Relaxed structures: amorphous Ge42S40Se18

A learned potential made each cell by melting and quenching, and DFT then relaxed it at 0 K.

A cell of the glass, with its volume free (Ge42S40Se18), relaxed in r2SCAN+rVV10:
100
Lattice="13.8289 0 0 0 13.8289 0 0 0 13.8289" pbc="T T T"
S 0.443 12.862 0.094
Ge 3.425 0.238 0.328
S 3.65 8.932 0.298
S 10.73 5.857 0.417
Ge 10.074 9.905 0.382
Ge 7.364 5.32 0.456
Ge 12.092 12.756 0.558
Se 13.677 8.181 0.826
S 11.368 0.993 1.014
S 5.235 6.037 1.45
Ge 0.987 6.298 1.532
Ge 10.035 7.707 1.641
Se 8.017 13.67 1.554
Ge 6.243 8.33 1.727
Ge 6.479 11.593 1.73
S 7.84 3.416 1.855
Se 11.553 10.993 1.973
Ge 6.227 1.674 2.137
Se 13.68 4.332 2.239
S 8.078 6.777 2.307
Se 2.52 11.212 2.471
Se 2.592 1.381 2.593
Ge 11.505 5.196 2.557
S 8.104 10.451 2.934
S 2.371 7.035 3.166
S 11.407 7.285 3.397
Ge 1.852 13.268 3.588
S 13.428 12.918 3.683
Se 10.552 1.39 4.103
Se 5.263 8.392 4.121
Ge 10.118 3.828 4.203
Ge 7.537 4.113 4.187
Ge 3.929 10.373 4.211
Ge 0.715 8.472 4.316
Ge 2.002 5.127 4.707
S 7.124 1.879 4.858
S 5.435 11.798 4.909
Ge 12.677 0.748 5.014
Ge 7.093 10.07 4.988
S 0.279 2.341 5.371
S 8.692 7.26 5.508
S 0.318 6.567 5.741
S 2.465 9.485 5.741
S 4.064 5.674 5.808
Se 11.154 10.062 5.757
S 2.45 13.109 5.773
S 8.693 12.82 5.988
S 11.21 4.436 6.091
Ge 8.849 1.517 6.352
S 3.904 2.048 6.455
Ge 1.112 11.334 6.664
Ge 9.602 5.76 6.887
Ge 10.698 12.074 6.855
Ge 9.414 8.816 6.975
S 12.23 13.672 7.049
Ge 1.598 1.379 7.138
Ge 3.671 4.127 7.284
S 7.888 4.403 7.463
Ge 4.89 0.063 7.701
S 5.967 7.72 7.945
S 1.572 4.029 8.025
Ge 0.36 6.134 8.078
Ge 7.893 12.605 8.165
Se 10.638 7.21 8.415
S 6.348 11.058 8.432
S 7.099 0.797 8.525
Se 2.984 10.89 8.545
S 2.476 7.271 8.575
Ge 7.586 9.139 8.729
Ge 6.732 5.815 8.796
Se 13.107 9.623 9.104
Se 9.951 11.895 9.116
S 4.863 4.457 9.203
Ge 1.516 9.098 9.446
S 3.898 0.636 9.734
Se 0.522 13.101 10.239
Ge 2.863 12.613 10.298
Ge 2.994 5.552 10.514
Se 7.968 5.869 10.749
Ge 8.709 8.227 10.902
Ge 13.441 10.586 11.51
S 4.753 6.566 11.632
S 1.548 8.939 11.63
S 12.635 2.03 11.692
Ge 3.994 9.567 11.838
S 7.475 12.411 11.852
S 8.936 1.939 12.196
Ge 0.476 0.584 12.262
Se 11.3 8.96 12.294
S 3.561 11.896 12.251
Se 11.015 12.493 12.267
S 6.999 8.939 12.467
S 2.285 1.723 12.639
Ge 10.902 1.017 12.661
Ge 12.627 6.892 12.854
Ge 7.508 0.418 13.113
Se 5.556 1.755 13.328
Ge 7.694 10.799 13.481
Ge 3.88 6.781 13.639
S 2.158 5.368 13.702

A cell of the glass, with its volume free (Ge42S40Se18), relaxed in r2SCAN+rVV10:
100
Lattice="13.7214 0 0 0 13.7214 0 0 0 13.7214" pbc="T T T"
Se 3.515 9.958 0.326
Ge 3.333 2.751 0.413
Ge 10.761 2.039 0.554
S 1.095 7.719 0.832
S 4.75 4.709 1.143
S 2.676 13.226 1.413
Se 6.135 1.535 1.457
S 12.705 1.258 1.561
Se 9.247 12.783 1.752
Ge 8.178 5.628 1.883
Ge 0.813 5.574 1.988
Ge 3.83 11.464 2.152
S 10.468 9.068 2.298
S 2.047 2.722 2.467
S 9.547 2.713 2.475
Ge 6.401 3.768 2.562
S 6.001 11.759 2.596
Se 7.185 7.773 2.95
S 12.577 11.493 3.018
Ge 3.431 4.874 3.12
Ge 12.803 9.179 3.122
S 10.162 5.781 3.17
Ge 10.412 11.208 3.158
Ge 6.008 0.161 3.331
Ge 2.288 0.692 3.26
Ge 9.33 0.74 3.413
Ge 12.66 1.549 3.756
S 2.787 10.589 3.933
Ge 9.409 7.805 3.988
S 5.003 3.681 4.325
S 4.126 7.013 4.481
S 0.634 0.268 4.624
Se 12.827 3.682 4.701
Se 4.108 0.403 4.847
S 11.007 0.408 4.815
S 7.574 0.676 4.814
Ge 10.386 4.051 5.122
Se 9.121 10.86 5.086
Ge 6.204 7.824 5.356
S 12.094 8.786 5.421
S 0.748 6.892 5.563
Ge 3.761 11.721 5.645
Se 7.305 5.749 6.161
Ge 2.791 6.358 6.157
Ge 0.599 9.135 6.212
S 2.831 4.098 6.367
Ge 9.298 6.957 6.419
Se 5.804 11.177 6.546
S 11.028 5.683 6.705
Ge 10.878 10.328 6.795
Se 2.409 12.099 7.46
S 9.359 8.678 7.787
Se 11.046 13.273 7.798
Ge 10.514 1.922 7.974
Se 0.567 1.781 8.16
Se 3.45 7.428 8.182
Se 5.64 1.167 8.277
Ge 1.744 3.818 8.287
S 0.167 5.358 8.654
Ge 4.689 12.029 8.728
S 13.655 8.918 8.761
Ge 8.013 1.619 8.961
Ge 1.288 7.2 9.132
S 7.669 3.875 9.186
Se 7.855 11.16 9.319
Ge 7.045 8.761 9.885
S 0.094 12.465 9.924
S 3.147 3.895 10.014
Ge 11.479 12.609 10.029
Ge 4.332 1.989 10.078
Ge 0.953 0.794 10.308
S 10.96 2.453 10.283
S 10.541 6.101 10.287
S 3.924 10.044 10.367
Ge 9.456 8.123 10.678
S 3.078 0.243 10.762
Ge 1.051 10.177 10.76
Ge 10.848 10.295 10.958
S 8.408 0.695 11.222
Ge 6.864 4.154 11.184
S 6.008 6.186 11.198
Ge 12.9 3.664 11.28
S 1.469 7.535 11.368
Ge 7.885 12.213 11.383
Ge 10.799 0.624 11.773
S 5.509 2.514 11.897
S 0.068 1.632 12.151
Ge 4.952 10.535 12.229
Ge 9.999 5.348 12.32
S 6.793 9.243 12.298
S 5.908 12.547 12.43
Se 12.737 9.963 12.548
S 9.534 11.319 12.606
S 8.427 3.81 12.745
Ge 13.111 7.46 12.756
Ge 2.898 6.751 13.243
Se 9.261 7.436 13.192
Ge 6.581 7.057 13.305
S 11.702 4.346 13.412
Se 1.613 4.596 13.509

A cell of the glass, with its volume free (Ge42S40Se18), relaxed in r2SCAN+rVV10:
100
Lattice="13.5683 0 0 0 13.5683 0 0 0 13.5683" pbc="T T T"
S 3.812 5.104 0.218
Ge 5.482 6.542 0.442
S 12.721 1.017 0.468
S 7.619 5.783 0.636
S 4.418 10.53 0.581
Ge 13.276 11.13 0.606
Ge 12.536 4.808 0.805
Ge 13.521 8.541 0.814
Ge 10.981 12.103 1.328
S 1.325 12.434 1.532
Ge 6.155 0.035 1.627
Ge 2.665 10.698 1.964
S 10.929 3.785 2.072
Se 10.619 7.395 2.124
Se 0.576 5.794 2.167
S 9.268 10.783 2.204
Se 7.736 1.663 2.254
Se 4.098 1.078 2.402
Ge 12 1.857 2.368
S 4.846 7.324 2.447
S 1.603 8.859 2.431
Ge 5.755 11.027 2.354
Ge 8.289 6.821 2.528
Ge 6.216 3.601 2.808
S 10.629 0.14 3.054
Ge 6.546 8.63 3.171
Ge 10.483 9.382 3.449
S 0.212 2.118 3.653
S 3.905 11.158 3.811
S 8.05 5.014 3.879
S 12.358 10.553 3.922
Ge 13.248 5.478 4.512
Se 2.384 4.625 4.629
Ge 4.701 1.124 4.729
Ge 11.354 12.346 4.843
Ge 3.797 8.956 5.064
S 5.765 3.087 5.225
S 13.458 7.729 5.227
S 6.191 8.833 5.337
S 6.037 13.06 5.283
Se 10.323 2.366 5.369
Ge 9.93 5.055 5.441
Se 9.565 8.546 5.477
Ge 12.615 1.918 5.584
Ge 4.606 5.214 5.869
S 9.478 12.138 5.901
S 12.96 13.289 6.042
Se 2.774 0.923 6.11
Ge 2.171 3.168 6.478
Ge 11.726 8.144 6.533
S 3.189 10.321 6.883
S 8.146 5.299 7.115
Se 13.563 3.126 7.391
Ge 10.168 0.212 7.495
S 8.004 1.138 7.493
Ge 5.858 0.011 7.614
S 12.125 10.01 7.723
S 3.457 4.346 7.903
S 11.49 6.374 7.917
S 6.714 11.447 8.176
Ge 9.353 6.509 8.572
Se 5.184 7.521 8.625
Ge 3.282 8.918 8.567
Se 8.463 8.713 8.659
Ge 8.013 3.096 8.757
S 10.304 3.126 8.765
Se 1.371 7.523 8.956
S 1.325 13.118 9.224
Ge 10.476 9.823 9.26
Ge 4.505 2.721 9.434
Ge 3.549 12.476 9.45
S 9.923 11.97 9.751
Ge 7.651 12.061 10.061
S 3.263 10.234 10.386
Se 12.146 1.176 10.5
Se 5.78 4.599 10.649
Ge 0.768 9.793 10.555
S 9.109 5.779 10.678
Se 7.117 0.72 10.808
Ge 10.718 4.007 10.778
Ge 4.411 6.643 10.772
S 11.459 8.788 10.967
S 2.797 3.056 11.127
Ge 12.94 5.183 11.058
Ge 0.593 0.106 11.26
Ge 1.84 6.565 11.266
Se 6.827 10.949 11.985
S 13.152 11.725 11.99
Se 3.655 13.024 11.995
Ge 9.793 7.647 12.233
S 5.657 7.861 12.245
S 9.629 2.942 12.487
S 1.528 8.629 12.53
Ge 10.984 1.196 12.552
Ge 4.72 3.315 12.597
Ge 5.99 13.122 12.624
Ge 2.232 1.362 12.764
S 0.081 3.769 12.775
S 11.811 6.368 12.81
Se 9.574 12.974 13.182

A cell of the glass, with its volume free (Ge42S40Se18), relaxed in r2SCAN+rVV10:
100
Lattice="13.6725 0 0 0 13.6725 0 0 0 13.6725" pbc="T T T"
Ge 12.233 2.446 0.297
Se 3.986 8.722 0.429
S 2.268 11.75 0.393
Ge 4.133 1.84 0.617
Ge 7.118 10.032 0.594
S 9.225 11.457 0.564
Se 9.09 3.864 0.952
Se 3.371 5.185 0.997
S 10.917 0.776 1.17
Ge 6.803 4.651 1.192
S 6.166 0.998 1.367
Ge 10.84 5.72 1.467
Ge 4.169 10.977 1.487
Ge 12.857 13.458 1.53
S 12.842 11.165 1.552
S 6.773 6.918 1.692
Se 12.69 4.061 1.901
Ge 10.69 10.102 1.911
Ge 4.463 7.007 2.111
Se 2.745 2.073 2.687
S 12.844 7.481 2.714
Ge 6.462 1.971 3.316
S 6.194 4.148 3.328
S 13.656 0.445 3.546
S 7.285 11.815 3.497
Se 8.815 1.706 3.679
S 9.843 6.076 3.684
Ge 7.714 8.045 3.798
S 5.522 9.334 3.942
Se 1.962 9.063 4.123
S 10.591 12.123 4.086
S 3.125 12.164 4.108
Ge 10.918 8.025 4.153
Ge 3.34 0.757 4.474
S 1.523 5.312 4.526
Ge 0.376 7.216 4.526
Ge 8.65 13.2 4.486
Ge 4.177 7.583 4.692
Ge 12.162 13.412 5.003
S 5.479 0.984 5.065
S 11.86 3.594 5.467
S 6.772 6.548 5.491
Ge 6.297 10.995 5.514
Ge 1.885 11.047 5.559
Se 13.191 11.327 6.04
S 1.962 1.208 6.211
Se 8.478 9.653 6.305
Se 12.525 7.262 6.413
Ge 11.412 1.659 6.53
S 4.089 4.121 6.715
Ge 2.165 5.243 6.698
Ge 8.816 5.501 6.736
S 8.332 13.227 6.711
Se 7.514 3.393 6.835
Ge 9.007 1.64 7.21
Ge 12.471 4.931 7.159
Ge 7.02 8.077 7.181
S 2.225 7.309 7.466
Ge 3.426 2.147 7.628
S 2.608 10.991 7.619
S 5.212 9.171 7.778
S 0.697 4.191 8.024
S 5.09 0.714 8.051
S 12.639 1.315 8.384
Ge 0.49 11.446 8.465
S 10.925 4.815 8.766
S 7.664 6.64 8.776
Ge 4.037 7.526 8.855
S 10.772 11.816 8.869
Se 10.805 8.626 9.328
Ge 10.999 0.305 9.522
S 9.123 1.48 9.464
Ge 5.569 5.497 9.499
Ge 13.295 8.974 9.556
S 6.877 12.186 9.727
Se 2.624 2.386 9.853
Ge 4.414 0.828 10.157
Ge 11.224 6.517 10.306
Se 2.897 8.907 10.452
Se 13.536 6.877 10.804
S 3.413 12.606 10.865
Ge 5.577 10.789 11.004
Ge 11.293 11.476 11.025
S 13.378 10.656 11.425
S 5.981 1.516 11.528
Ge 7.576 13.44 11.501
S 11.442 13.617 11.641
S 9.685 6.1 11.798
Se 5.532 6.549 11.812
S 11.638 3.16 11.977
Ge 9.326 3.749 12.041
Se 7.763 9.112 11.972
Ge 3.049 7.118 12.229
Ge 9.804 10.164 12.444
Ge 5.011 4.297 13.039
Ge 3.713 13.161 13.081
S 5.892 11.942 13.248
S 11.161 8.704 13.536
Ge 13.477 9.427 13.48
Se 0.486 0.993 13.658

A cell of the glass, with its volume free (Ge42S40Se18), relaxed in r2SCAN+rVV10:
100
Lattice="13.6575 0 0 0 13.6575 0 0 0 13.6575" pbc="T T T"
Ge 4.62 0.951 0.191
S 1.507 11.572 0.29
Ge 10.171 11.415 0.501
Ge 4.855 4.74 0.566
S 11.896 2.627 0.827
Ge 0.2 6.259 1.006
Se 8.212 12.669 0.987
S 11.946 12.713 1.023
Ge 7.636 2.515 1.065
S 1.61 1.103 1.155
S 11.689 6.319 1.285
Ge 0.34 2.929 1.552
S 10.263 9.47 1.558
Ge 3.182 10.981 1.629
S 5.218 11.787 1.618
S 5.75 1.853 2.03
Se 3.297 8.604 1.981
Ge 6.299 8.952 2.406
S 6.981 6.627 2.49
Ge 10.805 2.419 2.759
S 8.833 3.397 2.803
Ge 11.385 13.591 3.017
Ge 1.676 0.198 3.175
Ge 4.798 5.855 3.157
S 0.809 6.098 3.268
S 2.176 11.717 3.49
Ge 12.02 6.582 3.574
Se 13.217 9.289 3.637
Ge 10.933 9.982 3.622
Ge 0.445 3.817 3.85
S 10.344 12.042 4.279
Se 13.339 0.454 4.408
S 3.261 1.354 4.355
Se 11.782 3.774 4.497
S 6.095 4.341 4.499
Ge 7.63 9.746 4.526
Ge 7.642 6.342 4.819
S 7.332 0.141 4.889
Se 9.767 8.624 5.12
S 2.494 8.891 5.439
S 6.305 8.161 5.6
S 4.928 11.628 5.715
Ge 1.728 2.899 5.91
Ge 0.362 8.763 5.883
Se 3.009 4.994 6.107
Ge 7.252 11.779 6.083
Ge 3.591 13.517 6.166
S 8.625 3.331 6.283
Ge 5.077 3.958 6.498
Se 13.217 6.596 6.583
Ge 1.391 12.34 6.634
Ge 8.111 1.189 6.656
Se 10.218 0.25 7.115
Ge 4.147 9.633 7.092
Ge 4.794 1.626 7.395
Se 12.942 10.217 7.462
S 0.53 0.103 8.275
S 12.197 2.98 8.278
Ge 8.332 4.218 8.315
Se 6.135 5.16 8.303
S 2.791 11.267 8.284
S 6.679 0.928 8.384
Se 9.802 6.082 8.353
Se 9.505 9.741 8.523
Ge 8.118 11.749 8.601
Ge 0.199 6.766 8.884
Ge 10.624 1.591 9.035
Ge 1.07 10.042 8.997
S 3.541 2.302 9.183
S 2.011 8.04 9.174
Ge 7.373 8.697 9.16
S 6.191 10.701 9.321
S 1.158 4.895 9.591
Ge 1.965 0.794 9.777
S 8.914 2.782 9.95
Ge 13.152 3.559 10.197
S 12.331 7.732 10.189
S 11.212 0.086 10.513
Ge 10.762 6.182 10.532
S 0.277 10.872 10.891
Ge 9.1 12.805 10.895
S 3.299 13.133 11.058
Se 0.592 1.846 11.417
Ge 6.001 3.157 11.523
S 11.654 4.42 11.608
Ge 8.464 8.863 11.575
S 3.734 9.708 11.885
Se 10.381 10.741 11.87
Ge 2.218 11.352 11.874
S 6.474 0.902 12.181
S 9.5 6.915 12.196
Se 4.338 6.424 12.453
S 3.972 3.087 12.837
Ge 8.681 0.945 13.001
Ge 6.308 11.411 13.151
S 0.716 7.963 13.302
Ge 2.971 8.098 13.312
S 7.068 4.38 13.435
Se 7.026 9.071 13.642
Se 1.269 4.45 13.654

A cell of the glass, with its volume free (Ge42S40Se18), relaxed in r2SCAN+rVV10:
100
Lattice="13.7746 0 0 0 13.7746 0 0 0 13.7746" pbc="T T T"
Ge 6.247 4.589 0.17
Ge 2.243 5.675 0.324
Ge 3.552 7.875 0.454
Ge 0.858 11.518 0.701
S 7.025 9.801 0.781
Se 3.89 3.89 0.953
Se 9.178 2.857 1.099
Ge 12.78 2.967 1.608
S 13.344 12.916 1.755
S 6.046 1.111 1.917
Se 9.467 12.796 1.901
Ge 0.546 4.952 1.989
S 1.708 9.982 2.163
Ge 8.251 1.041 2.282
Ge 10.703 4.215 2.434
Ge 6.728 5.401 2.484
S 13.111 6.845 2.517
S 9.547 7.814 2.638
Ge 7.573 8.859 2.78
Se 5.683 7.477 3.136
Se 2.948 13.547 3.214
S 5.782 11.702 3.382
Ge 8.954 5.797 3.457
Ge 0.536 0.129 3.751
S 11.809 2.735 3.9
Se 5.836 3.816 4.024
S 1.676 4.853 3.996
Ge 0.437 9.932 3.995
Se 11.829 9.714 4.113
Ge 9.156 12.67 4.272
Ge 7.494 10.757 4.439
S 8.371 0.994 4.514
Ge 0.281 6.514 4.504
Ge 4.398 12.663 4.86
S 1.37 8.329 5.256
Se 0.588 11.864 5.464
S 8.341 6.332 5.603
S 10.786 13.036 5.807
Ge 6.441 5.131 5.862
Ge 12.051 11.236 5.94
Ge 12.077 3.759 5.963
S 12.528 5.979 6.048
Ge 1.405 1.641 6.082
S 3.659 10.961 6.11
Se 5.71 0.325 6.24
S 4.79 6.613 6.249
Se 7.345 9.777 6.612
Se 3.215 3.197 6.831
S 10.046 3.545 6.774
Se 13.295 2.398 7.406
Se 6.609 3.471 7.527
Ge 5.327 10.589 7.546
Ge 4.012 1.192 7.667
S 2.136 13.717 7.748
S 11.995 10.099 7.881
Ge 10.028 5.553 7.954
Ge 4.755 6.911 8.438
S 4.093 9.066 8.731
S 2.905 5.822 9.036
Ge 7.816 4.76 9.123
S 5.676 12.035 9.165
S 12.594 13.326 9.264
S 6.666 6.702 9.519
S 11.802 4.753 9.576
S 0.179 7.765 9.637
Ge 11.384 11.441 9.614
S 9.208 11.821 9.709
S 4.446 1.236 9.909
Se 10.253 8.123 10.024
Ge 1.857 0.7 10.114
S 10.003 1.887 10.138
Ge 7.653 1.17 10.29
Ge 12.183 6.762 10.434
Ge 4.723 3.57 10.479
Ge 1.884 6.802 10.793
Ge 4.704 10.617 10.821
S 2.119 12.246 10.836
S 7.196 3.481 10.942
Ge 11.732 0.711 10.973
S 7.035 9.425 11.161
Ge 10.789 3.701 11.566
S 12.791 2.435 11.825
Ge 8.29 11.449 11.91
Se 2.731 8.601 12.022
Ge 11.927 11.116 12.03
S 1.353 5.047 12.096
Ge 10.268 7.899 12.37
S 7.757 0.681 12.616
S 12.132 6.721 12.696
S 11.375 13.173 12.741
Ge 4.039 2.428 12.761
Ge 6.958 8.184 13.023
S 13.657 10.121 12.951
Ge 2.531 12.707 12.99
S 8.582 6.65 13.077
S 5.299 6.654 13.052
Se 1.997 1.242 13.282
Se 10.127 10.089 13.303
Se 4.85 12.23 13.348
Ge 5.724 0.734 13.503
